Relaxed crystal structures

GaSiAsS (P-6m2), relaxed in r2SCAN+rVV10:
{"group": "P-6m2", "cell": {"a": 3.626, "c": 15.707}, "sites": [["Ga", "2h", "1/3", "2/3", 0.0776], ["S", "2i", "2/3", "1/3", 0.1445], ["Si", "2i", "2/3", "1/3", 0.4252], ["As", "2h", "1/3", "2/3", 0.3556]]}

GaSe (C2/m), relaxed in r2SCAN+rVV10:
{"group": "C2/m", "cell": {"a": 10.126, "b": 3.778, "c": 5.439, "beta": 106.09}, "sites": [["Ga", "4i", 0.1099, 0, 0.9491], ["Se", "4i", 0.3323, 0, 0.2948]]}

GaSe (P2/m), relaxed in r2SCAN+rVV10:
{"group": "P2/m", "cell": {"a": 8.048, "b": 3.743, "c": 7.186, "beta": 108.66}, "sites": [["Ga", "2m", 0.0632, 0, 0.1719], ["Ga", "2n", 0.3417, 0.5, 0.9595], ["Se", "2n", 0.2682, 0.5, 0.2778], ["Se", "2m", 0.2053, 0, 0.7344]]}

GaS (C2/m), relaxed in r2SCAN+rVV10:
{"group": "C2/m", "cell": {"a": 10.004, "b": 3.616, "c": 4.968, "beta": 107.71}, "sites": [["Ga", "4i", 0.1112, 0, 0.9467], ["S", "4i", 0.3333, 0, 0.2991]]}

InGaS2 (Cm), relaxed in r2SCAN+rVV10:
{"group": "Cm", "cell": {"a": 10.864, "b": 3.749, "c": 4.651, "beta": 110.45}, "sites": [["Ga", "2a", 0.12, 0, 0.94], ["In", "2a", 0.8962, 0, 0.0339], ["S", "2a", 0.3284, 0, 0.3196], ["S", "2a", 0.6525, 0, 0.6662]]}

InGaS2 (P-1), relaxed in r2SCAN+rVV10:
{"group": "P-1", "cell": {"a": 5.731, "b": 7.539, "c": 4.657, "alpha": 90.12, "beta": 108.95, "gamma": 109.18}, "sites": [["Ga", "2i", 0.7515, 0.81, 0.9396], ["In", "2i", 0.6971, 0.3035, 0.9643], ["S", "2i", 0.1724, 0.9225, 0.3192], ["S", "2i", 0.1776, 0.4149, 0.3321]]}

InGaS2 (P-1), relaxed in r2SCAN+rVV10:
{"group": "P-1", "cell": {"a": 5.759, "b": 7.547, "c": 5.972, "alpha": 129.38, "beta": 92.25, "gamma": 109.5}, "sites": [["Ga", "2i", 0.7472, 0.7802, 0.9378], ["In", "2i", 0.7042, 0.2874, 0.9746], ["S", "2i", 0.1659, 0.0826, 0.3219], ["S", "2i", 0.1876, 0.5839, 0.3321]]}

InGaS2 (P-1), relaxed in r2SCAN:
{"group": "P-1", "cell": {"a": 5.711, "b": 7.551, "c": 6.243, "alpha": 127.58, "beta": 92.42, "gamma": 109.68}, "sites": [["Ga", "2i", 0.7465, 0.7778, 0.934], ["In", "2i", 0.7026, 0.2824, 0.9648], ["S", "2i", 0.1592, 0.072, 0.3028], ["S", "2i", 0.1815, 0.574, 0.3149]]}
